Relaxed surfaces of KSb4Mo14 (P4/mmm)

Miller indices refer to the conventional cell with roughly a = 4.5 Å, c = 18.6 Å. A slab's termination, or an adsorbate's site, needn't be the most stable one. Unless it was free, the lattice is the bulk crystal's, which may come from another functional.

A (001) slab (2 K, 28 Mo and 8 Sb atoms), relaxed in r2SCAN:
38
Lattice="6.3666 0 0 0 6.3666 0 0 0 34.216" pbc="T T F"
K 0 0 8.117
Sb 1.603 1.603 10.691
Sb 4.764 1.603 10.691
Sb 1.603 4.764 10.691
Sb 4.764 4.764 10.691
Mo 0 0 12.506
Mo 3.183 0 12.511
Mo 0 3.183 12.511
Mo 3.183 3.183 12.499
Mo 1.591 1.591 13.966
Mo 4.776 1.591 13.966
Mo 1.591 4.776 13.966
Mo 4.776 4.776 13.966
Mo 0 0 15.557
Mo 3.183 0 15.555
Mo 0 3.183 15.555
Mo 3.183 3.183 15.552
Mo 1.592 1.592 17.108
Mo 4.775 1.592 17.108
Mo 1.592 4.775 17.108
Mo 4.775 4.775 17.108
Mo 0 0 18.664
Mo 3.183 0 18.661
Mo 0 3.183 18.661
Mo 3.183 3.183 18.659
Mo 1.593 1.593 20.25
Mo 4.774 1.593 20.25
Mo 1.593 4.774 20.25
Mo 4.774 4.774 20.25
Mo 0 0 21.717
Mo 3.183 0 21.705
Mo 0 3.183 21.705
Mo 3.183 3.183 21.71
Sb 1.58 1.58 23.525
Sb 4.786 1.58 23.525
Sb 1.58 4.786 23.525
Sb 4.786 4.786 23.525
K 3.183 3.183 26.099

A (100) slab (3 K, 42 Mo and 12 Sb atoms), relaxed in r2SCAN with the first 19 atoms held:
57
Lattice="4.5019 0 0 0 18.656 0 0 0 26.8147" pbc="T T F"
K 0 0 12.282
Sb 2.251 2.905 12.282
Mo 0 4.722 12.282
Mo 2.251 6.184 12.282
Mo 0 7.776 12.282
Mo 2.251 9.328 12.282
Mo 0 10.88 12.282
Mo 2.251 12.472 12.282
Mo 0 13.934 12.282
Sb 2.251 15.751 12.282
Sb 0 2.905 14.533
Mo 2.251 4.731 14.533
Mo 0 6.184 14.533
Mo 2.251 7.776 14.533
Mo 0 9.328 14.533
Mo 2.251 10.879 14.533
Mo 0 12.472 14.533
Mo 2.251 13.925 14.533
Sb 0 15.751 14.533
Sb 2.251 3.586 7.028
Sb 2.251 15.07 7.028
K 0 0 7.592
Mo 0 4.902 7.84
Mo 2.251 6.318 7.848
Mo 2.251 12.338 7.848
Mo 0 13.754 7.84
Mo 0 7.77 7.935
Mo 0 10.886 7.935
Mo 2.251 9.328 7.951
Sb 0 2.952 9.889
Sb 0 15.704 9.889
Mo 2.251 4.718 9.953
Mo 0 6.192 10.038
Mo 0 12.464 10.038
Mo 2.251 13.938 9.953
Mo 2.251 7.783 10.061
Mo 0 9.328 10.093
Mo 2.251 10.873 10.061
Mo 0 7.786 16.742
Mo 2.251 9.328 16.717
Mo 0 10.87 16.742
Mo 2.251 6.193 16.776
Mo 2.251 12.463 16.776
Mo 0 4.722 16.858
Mo 0 13.934 16.858
Sb 2.251 2.984 16.964
Sb 2.251 15.672 16.964
K 0 0 17.102
Mo 0 6.349 18.947
Mo 2.251 7.792 18.883
Mo 0 9.328 18.868
Mo 2.251 10.864 18.883
Mo 0 12.307 18.947
Mo 2.251 4.932 19.008
Mo 2.251 13.724 19.008
Sb 0 3.717 19.895
Sb 0 14.939 19.895

A (101) slab (3 K, 42 Mo and 12 Sb atoms), relaxed in r2SCAN with the first 25 atoms held:
57
Lattice="4.5019 0 0 0 19.1915 0 0 0 29.5141" pbc="T T F"
Sb 2.251 1.768 12.156
Mo 0 11.596 12.212
Mo 0 3.535 12.583
Mo 2.251 13.009 12.553
Mo 2.251 4.955 12.925
Sb 0 14.783 12.982
Mo 0 6.503 13.299
Mo 2.251 8.012 13.663
Mo 0 9.52 14.027
Sb 0 1.24 14.344
Mo 2.251 11.068 14.401
Mo 0 12.489 14.743
Mo 2.251 3.015 14.773
Mo 0 4.427 15.114
Sb 2.251 14.255 15.17
Mo 2.251 5.975 15.487
Mo 0 7.484 15.851
K 0 17.079 15.851
Mo 2.251 8.992 16.215
Sb 2.251 0.712 16.533
Mo 0 10.54 16.589
Mo 2.251 11.953 16.93
Mo 0 2.478 16.959
Mo 2.251 3.899 17.302
Sb 0 13.727 17.358
Sb 2.251 3.877 7.108
Mo 0 4.815 8.275
Mo 2.251 6.181 8.687
Mo 0 7.572 9.086
Mo 2.251 9.079 9.461
Sb 0 2.435 9.788
Mo 0 10.586 9.806
Sb 2.251 14.859 9.978
Mo 2.251 12.027 10.086
Mo 2.251 4.101 10.33
Mo 0 13.409 10.453
Mo 0 5.5 10.747
K 0 17.958 11.014
Mo 2.251 7.05 11.157
Mo 0 8.537 11.539
Mo 2.251 10.047 11.869
Mo 0 5.448 17.644
Mo 2.251 6.959 17.975
Mo 0 8.447 18.358
Mo 2.251 9.99 18.768
Mo 2.251 2.084 19.069
Mo 0 11.41 19.187
Mo 0 3.472 19.425
Sb 0 0.639 19.574
Mo 2.251 4.906 19.705
Sb 2.251 13.066 19.713
Mo 0 6.427 20.048
K 0 15.831 20.248
Mo 2.251 7.936 20.429
Mo 0 9.326 20.834
Mo 2.251 10.691 21.235
Sb 0 11.655 22.394

A (101) slab (5 K, 70 Mo and 20 Sb atoms), relaxed in r2SCAN with the first 25 atoms held:
95
Lattice="4.5019 0 0 0 19.1915 0 0 0 38.2667" pbc="T T F"
Sb 2.251 0.712 16.533
Mo 0 10.54 16.589
Mo 2.251 11.953 16.93
Mo 0 2.478 16.959
Mo 2.251 3.899 17.302
Sb 0 13.727 17.358
Mo 0 5.447 17.675
Mo 2.251 6.956 18.039
Mo 0 8.464 18.403
Sb 0 0.184 18.721
Mo 2.251 10.012 18.777
Mo 2.251 1.958 19.149
Mo 0 11.433 19.12
Mo 0 3.371 19.49
Sb 2.251 13.199 19.546
Mo 2.251 4.919 19.863
Mo 0 6.428 20.227
K 0 16.023 20.227
Mo 2.251 7.936 20.591
Sb 2.251 18.847 20.909
Mo 0 9.484 20.965
Mo 0 1.422 21.335
Mo 2.251 10.897 21.306
Mo 2.251 2.843 21.678
Sb 0 12.671 21.734
Sb 2.251 3.944 7.072
Mo 0 4.857 8.261
Mo 2.251 6.211 8.694
Mo 0 7.588 9.117
Mo 2.251 9.066 9.5
Sb 0 2.45 9.709
Mo 0 10.549 9.835
Sb 2.251 14.797 9.842
Mo 2.251 11.981 10.075
Mo 2.251 4.118 10.298
Mo 0 13.356 10.374
Mo 0 5.505 10.754
K 0 17.981 10.922
Mo 2.251 7.047 11.201
Mo 0 8.529 11.597
Mo 2.251 10.043 11.922
Sb 2.251 1.77 12.037
Mo 0 11.6 12.244
Mo 0 3.509 12.515
Mo 2.251 13.055 12.478
Sb 0 14.791 12.803
Mo 2.251 4.933 12.923
Mo 0 6.471 13.342
Mo 2.251 7.998 13.732
Mo 0 9.529 14.084
Sb 0 1.228 14.284
Mo 2.251 11.091 14.423
Mo 2.251 2.99 14.734
Mo 0 12.54 14.722
Mo 0 4.396 15.105
Sb 2.251 14.274 15.134
Mo 2.251 5.95 15.5
K 0 17.081 15.748
Mo 0 7.469 15.876
Mo 2.251 8.993 16.235
Mo 0 4.389 22.033
Mo 2.251 5.915 22.391
Mo 0 7.435 22.769
Sb 0 18.308 23.136
Mo 2.251 8.985 23.163
Mo 0 10.402 23.533
Mo 2.251 0.853 23.552
Mo 0 2.292 23.85
Sb 2.251 12.157 23.948
Mo 2.251 3.857 24.187
Mo 0 5.389 24.535
K 0 15.021 24.626
Mo 2.251 6.917 24.926
Mo 0 8.455 25.348
Sb 2.251 17.79 25.494
Mo 0 0.325 25.801
Mo 2.251 9.885 25.758
Mo 2.251 1.784 26.035
Sb 0 11.606 26.185
Mo 0 3.348 26.348
Mo 2.251 4.861 26.672
Mo 0 6.346 27.069
Mo 2.251 7.885 27.515
Mo 2.251 0.031 27.922
Mo 0 9.29 27.971
Mo 0 1.414 28.198
Mo 2.251 2.842 28.432
Sb 2.251 10.948 28.539
Sb 0 17.8 28.504
Mo 0 4.338 28.762
K 0 13.713 29.066
Mo 2.251 5.82 29.152
Mo 0 7.196 29.58
Mo 2.251 8.548 30.006
Sb 0 9.479 31.192

A (001) slab (1 K, 14 Mo and 4 Sb atoms), relaxed in r2SCAN with the first 10 atoms held:
19
Lattice="4.5019 0 0 0 4.5019 0 0 0 31.311" pbc="T T F"
Mo 0 0 12.651
Mo 2.251 2.251 12.652
Mo 2.251 0 14.203
Mo 0 2.251 14.203
Mo 0 0 15.755
Mo 2.251 2.251 15.755
Mo 2.251 0 17.347
Mo 0 2.251 17.347
Mo 0 0 18.809
Mo 2.251 2.251 18.8
Sb 2.251 0 7.738
Sb 0 2.251 7.738
Mo 0 0 9.624
Mo 2.251 2.251 9.624
Mo 2.251 0 11.053
Mo 0 2.251 11.053
Sb 2.251 0 20.593
Sb 0 2.251 20.593
K 0 0 23.296

A (201) slab (5 K, 70 Mo and 20 Sb atoms), relaxed in r2SCAN with the first 32 atoms held:
95
Lattice="4.5019 0 0 0 37.5826 0 0 0 26.3857" pbc="T T F"
Mo 2.251 10.532 11.318
Mo 0 29.323 11.318
Mo 0 12.113 11.509
Mo 2.251 30.904 11.509
Mo 2.251 13.555 11.683
Mo 0 32.355 11.684
Sb 0 15.368 11.902
Sb 2.251 34.159 11.902
K 0 37.043 12.249
Sb 2.251 2.345 12.597
Sb 0 21.136 12.597
Mo 0 4.149 12.815
Mo 2.251 22.949 12.816
Mo 2.251 5.6 12.99
Mo 0 24.391 12.99
Mo 0 7.181 13.181
Mo 2.251 25.973 13.181
Mo 2.251 8.722 13.367
Mo 0 27.513 13.367
Mo 0 10.262 13.553
Mo 2.251 29.053 13.553
Mo 2.251 11.843 13.743
Mo 0 30.634 13.743
Mo 0 13.294 13.919
Mo 2.251 32.077 13.918
Sb 2.251 15.098 14.136
Sb 0 33.89 14.136
K 0 17.982 14.484
Sb 0 2.075 14.832
Sb 2.251 20.866 14.832
Mo 0 22.671 15.05
Mo 2.251 3.888 15.051
K 0 1.023 7.328
Sb 2.251 3.741 7.399
Sb 0 22.577 7.382
Mo 0 4.891 8.432
Mo 2.251 23.667 8.416
Mo 2.251 6.3 8.606
Mo 0 25.081 8.634
Mo 0 7.736 8.867
Sb 2.251 15.111 8.926
Mo 2.251 26.524 8.864
Sb 0 33.857 8.863
Mo 2.251 9.276 9.069
Mo 0 28.062 9.069
Mo 0 10.833 9.22
Mo 2.251 29.611 9.22
Mo 2.251 12.296 9.337
Mo 0 31.075 9.344
Mo 2.251 32.503 9.545
Mo 0 13.717 9.554
K 0 18.369 9.767
Sb 2.251 21.479 10.202
Sb 0 2.709 10.269
Mo 2.251 4.442 10.493
Mo 0 23.216 10.516
Mo 0 5.896 10.763
Mo 2.251 24.682 10.761
Mo 2.251 7.468 10.976
Mo 0 26.261 10.983
Mo 0 8.996 11.185
Mo 2.251 27.784 11.184
Mo 0 5.344 15.206
Mo 2.251 24.144 15.206
Mo 2.251 6.909 15.386
Mo 0 25.717 15.382
Mo 0 8.452 15.54
Mo 2.251 27.251 15.543
Mo 2.251 9.964 15.745
Mo 0 28.776 15.748
Mo 0 11.555 15.972
Mo 2.251 30.351 15.97
Mo 2.251 12.996 16.215
Mo 0 31.818 16.218
Sb 2.251 33.553 16.528
Sb 0 14.72 16.558
K 0 36.657 16.97
Mo 0 3.735 17.166
Mo 2.251 22.549 17.174
Mo 2.251 5.147 17.385
Mo 0 23.979 17.364
Mo 0 6.614 17.5
Mo 2.251 25.441 17.502
Mo 2.251 8.153 17.655
Mo 0 26.981 17.656
Sb 2.251 2.341 17.799
Mo 0 9.688 17.868
Sb 0 21.225 17.872
Mo 2.251 28.508 17.871
Mo 2.251 11.125 18.094
Mo 0 29.951 18.1
Mo 0 12.541 18.335
Mo 2.251 31.365 18.315
Sb 0 32.457 19.344
Sb 2.251 13.597 19.388

A (112) slab (4 K, 56 Mo and 16 Sb atoms), relaxed in r2SCAN with the first 32 atoms held:
76
Lattice="6.3666 0 0 0 19.7124 0 0 0 27.6109" pbc="T T F"
Sb 1.592 0.179 11.731
Sb 4.775 0.179 11.731
Mo 0 5.303 11.798
Mo 3.183 5.303 11.798
Mo 1.592 10.261 11.808
Mo 4.775 10.261 11.808
K 3.183 16.628 12.299
Mo 1.592 3.282 12.79
Mo 4.775 3.282 12.79
Mo 0 8.241 12.8
Mo 3.183 8.24 12.8
Sb 1.592 13.365 12.867
Sb 4.775 13.365 12.867
Mo 0 1.393 13.827
Mo 3.183 1.385 13.824
Mo 1.592 6.258 13.805
Mo 4.775 6.258 13.805
Mo 0 11.131 13.787
Mo 3.183 11.123 13.784
Sb 1.592 18.863 14.744
Sb 4.775 18.863 14.744
Mo 0 4.275 14.811
Mo 3.183 4.275 14.811
Mo 1.592 9.233 14.821
Mo 4.775 9.233 14.821
K 0 15.6 15.312
Mo 1.592 2.254 15.803
Mo 4.775 2.254 15.803
Mo 0 7.212 15.813
Mo 3.183 7.213 15.813
Sb 1.592 12.337 15.88
Sb 4.775 12.337 15.88
Mo 3.208 4.038 7.911
Mo 6.343 4.031 7.914
Mo 4.775 8.182 8.027
Sb 1.598 1.687 8.415
Sb 4.772 1.695 8.426
Mo 0.137 6.365 8.841
Mo 3.045 6.366 8.841
Mo 4.771 10.937 8.845
Mo 1.584 11.222 8.947
Sb 4.791 13.694 8.962
K 0.1 17.991 8.974
Sb 1.597 14.038 9.264
Mo 1.592 4.323 9.828
Mo 4.775 4.389 9.823
Mo 3.181 9.213 9.771
Mo 6.359 9.21 9.773
Mo 0.019 12.125 10.737
Mo 3.173 12.133 10.737
Mo 0.008 2.356 10.76
Mo 3.177 2.367 10.763
Mo 1.591 7.284 10.882
Mo 4.774 7.278 10.87
Mo 1.591 5.237 16.74
Mo 4.774 5.231 16.729
Mo 6.36 10.148 16.848
Mo 3.203 0.39 16.874
Mo 6.356 0.382 16.874
Mo 3.191 10.159 16.851
Mo 3.176 3.305 17.838
Mo 6.364 3.302 17.839
Mo 1.592 8.126 17.787
Mo 4.775 8.193 17.783
Sb 4.781 18.19 18.346
K 3.284 14.237 18.637
Sb 1.608 18.534 18.649
Mo 4.768 1.294 18.664
Mo 1.587 1.578 18.765
Mo 6.229 6.149 18.77
Mo 3.32 6.151 18.77
Sb 1.589 10.82 19.185
Sb 4.781 10.829 19.196
Mo 1.591 4.333 19.584
Mo 0.025 8.478 19.7
Mo 3.159 8.485 19.697

A (112) slab (4 K, 56 Mo and 16 Sb atoms), relaxed in r2SCAN with the first 38 atoms held:
76
Lattice="6.3666 0 0 0 19.7124 0 0 0 28.6075" pbc="T T F"
Sb 1.592 1.207 11.712
Sb 4.775 1.207 11.712
Mo 0 6.332 11.779
Mo 3.183 6.331 11.779
Mo 1.592 11.29 11.789
Mo 4.775 11.29 11.789
K 0 17.656 12.28
Mo 1.592 4.31 12.771
Mo 4.775 4.31 12.771
Mo 0 9.268 12.781
Mo 3.183 9.269 12.782
Sb 1.592 14.393 12.848
Sb 4.775 14.393 12.848
Mo 0 2.413 13.805
Mo 3.183 2.421 13.808
Mo 1.592 7.286 13.787
Mo 4.775 7.286 13.787
Mo 0 12.151 13.765
Mo 3.183 12.159 13.768
Sb 1.592 0.179 14.725
Sb 4.775 0.179 14.725
Mo 0 5.303 14.792
Mo 3.183 5.303 14.792
Mo 1.592 10.261 14.802
Mo 4.775 10.261 14.802
K 3.183 16.628 15.293
Mo 1.592 3.282 15.784
Mo 4.775 3.282 15.784
Mo 0 8.241 15.794
Mo 3.183 8.24 15.794
Sb 1.592 13.365 15.861
Sb 4.775 13.365 15.861
Mo 0 1.393 16.821
Mo 3.183 1.385 16.818
Mo 1.592 6.258 16.799
Mo 4.775 6.258 16.799
Mo 0 11.131 16.78
Mo 3.183 11.123 16.778
Mo 3.183 5.244 7.926
Mo 0 5.276 7.916
Sb 1.57 2.886 8.334
Sb 4.797 2.886 8.334
Sb 1.589 12.209 8.744
Sb 4.778 12.209 8.744
Mo 3.183 7.513 8.781
Mo 0 7.554 8.797
K 3.183 19.58 8.822
Mo 1.584 5.453 9.845
Mo 4.782 5.453 9.845
Mo 0 10.073 9.807
Mo 3.183 10.074 9.808
Mo 0 3.402 10.743
Mo 3.183 3.405 10.718
Mo 1.595 8.299 10.864
Mo 4.772 8.299 10.864
Mo 0 13.061 10.919
Mo 3.183 13.055 10.917
Mo 0 4.248 17.784
Mo 3.183 4.301 17.796
Mo 1.597 9.223 17.798
Mo 4.77 9.223 17.798
Sb 1.583 19.41 18.477
Sb 4.784 19.41 18.477
K 0 15.603 18.663
Mo 1.766 2.475 18.753
Mo 4.601 2.475 18.753
Mo 0 7.155 18.784
Mo 3.183 7.158 18.825
Sb 1.579 12.215 19.081
Sb 4.787 12.215 19.081
Mo 1.361 5.2 19.687
Mo 5.005 5.2 19.687
Mo 0 9.876 19.753
Mo 3.183 9.925 19.775
Mo 1.668 8.094 20.616
Mo 4.699 8.094 20.616

A (110) slab (4 K, 56 Mo and 16 Sb atoms), relaxed in r2SCAN with the first 38 atoms held:
76
Lattice="6.3666 0 0 0 18.656 0 0 0 26.7016" pbc="T T F"
Sb 1.592 2.905 10.963
Sb 4.775 2.905 10.963
Mo 1.592 6.184 10.963
Mo 4.775 6.184 10.963
Mo 1.592 9.328 10.963
Mo 4.775 9.328 10.963
Mo 1.592 12.472 10.963
Mo 4.775 12.472 10.963
Sb 1.592 15.751 10.963
Sb 4.775 15.751 10.963
K 0 0 12.555
Mo 0 4.722 12.555
Mo 3.183 4.731 12.555
Mo 0 7.776 12.555
Mo 3.183 7.776 12.555
Mo 0 10.88 12.555
Mo 3.183 10.879 12.555
Mo 0 13.934 12.555
Mo 3.183 13.925 12.555
Sb 1.592 2.905 14.147
Sb 4.775 2.905 14.147
Mo 1.592 6.184 14.147
Mo 4.775 6.184 14.147
Mo 1.592 9.328 14.147
Mo 4.775 9.328 14.147
Mo 1.592 12.472 14.147
Mo 4.775 12.472 14.147
Sb 1.592 15.751 14.147
Sb 4.775 15.751 14.147
K 3.183 0 15.738
Mo 0 4.731 15.738
Mo 3.183 4.722 15.738
Mo 0 7.776 15.738
Mo 3.183 7.776 15.738
Mo 0 10.879 15.738
Mo 3.183 10.88 15.738
Mo 0 13.925 15.738
Mo 3.183 13.934 15.738
Sb 1.567 3.759 7.229
Sb 4.8 3.759 7.229
Sb 1.567 14.897 7.229
Sb 4.8 14.897 7.229
Mo 1.777 6.443 7.895
Mo 4.59 6.443 7.895
Mo 1.344 9.328 7.895
Mo 5.023 9.328 7.895
Mo 1.777 12.213 7.895
Mo 4.59 12.213 7.895
K 3.183 0 8.721
Mo 3.183 4.754 9.339
Mo 3.183 13.902 9.339
Mo 0 4.736 9.392
Mo 0 7.765 9.394
Mo 3.183 7.822 9.407
Mo 3.183 10.834 9.407
Mo 0 10.891 9.394
Mo 0 13.92 9.392
Mo 1.59 6.308 17.275
Mo 4.776 6.308 17.275
Mo 1.594 9.328 17.266
Mo 4.773 9.328 17.266
Mo 1.59 12.348 17.275
Mo 4.776 12.348 17.275
Sb 1.592 3.342 17.769
Sb 4.775 3.342 17.769
Sb 1.592 15.314 17.769
Sb 4.775 15.314 17.769
K 0 0 18.721
Mo 0 7.921 18.917
Mo 3.183 7.907 18.918
Mo 0 10.735 18.917
Mo 3.183 10.749 18.918
Mo 0 5.472 19.021
Mo 3.183 5.47 19.023
Mo 0 13.184 19.021
Mo 3.183 13.186 19.023

A (113) slab (4 K, 56 Mo and 16 Sb atoms), relaxed in r2SCAN with the first 30 atoms held:
76
Lattice="6.3666 0 0 3.1833 20.9582 0 0 0 26.9262" pbc="T T F"
Mo 3.183 1.31 11.368
Mo 6.367 1.303 11.364
Mo 1.592 6.128 12.046
Mo 4.775 6.128 12.046
K 6.367 16.607 12.046
Sb 4.775 19.918 11.953
Sb 7.958 19.918 11.953
Sb 4.775 13.296 12.139
Sb 7.958 13.296 12.139
Mo 6.367 10.945 12.724
Mo 3.183 10.952 12.728
Mo 3.183 4.021 12.756
Mo 6.367 4.021 12.756
Mo 1.592 1.878 13.447
Mo 4.775 1.878 13.447
Mo 1.592 8.926 13.479
Mo 4.775 8.926 13.479
Mo 3.183 6.783 14.17
Mo 6.367 6.784 14.17
Mo 3.183 20.818 14.202
Mo 6.367 20.81 14.198
Sb 4.775 18.467 14.787
Sb 7.958 18.467 14.787
Mo 1.592 4.677 14.88
Mo 4.775 4.677 14.88
K 3.183 15.156 14.88
Sb 4.775 11.845 14.973
Sb 7.958 11.845 14.973
Mo 3.183 9.495 15.558
Mo 6.367 9.502 15.562
Sb 4.781 11.844 7.589
Sb 7.953 11.844 7.589
Mo 1.589 4.83 7.99
Mo 4.778 4.83 7.99
Mo 3.183 2.951 8.582
Mo 6.367 2.951 8.579
Mo 3.183 9.693 8.661
Mo 6.367 9.68 8.658
Sb 1.608 0.584 8.908
Sb 4.758 0.584 8.908
K 3.183 18.495 8.974
Mo 1.591 7.642 9.314
Mo 4.775 7.642 9.314
Mo 3.183 5.528 9.921
Mo 6.367 5.526 9.923
Mo 3.183 12.217 9.925
Mo 6.367 12.227 9.934
Mo 1.59 3.343 10.632
Mo 4.776 3.343 10.632
Mo 1.589 10.364 10.672
Mo 4.777 10.364 10.672
Mo 3.183 8.234 11.353
Mo 6.367 8.232 11.351
Mo 3.183 2.571 15.573
Mo 6.367 2.572 15.575
Mo 1.589 0.44 16.254
Mo 4.777 0.44 16.254
Mo 1.59 7.461 16.294
Mo 4.776 7.461 16.294
Mo 3.183 5.277 17.005
Mo 6.367 5.278 17.004
Mo 3.183 19.536 16.992
Mo 6.367 19.545 17.001
Mo 1.591 3.163 17.612
Mo 4.775 3.163 17.612
Sb 1.608 10.221 18.018
Sb 4.758 10.221 18.018
K 6.367 13.267 17.952
Mo 3.183 1.112 18.266
Mo 6.367 1.125 18.268
Mo 3.183 7.854 18.344
Mo 6.367 7.854 18.347
Mo 1.589 5.975 18.936
Mo 4.778 5.975 18.936
Sb 4.769 19.919 19.337
Sb 7.964 19.919 19.337
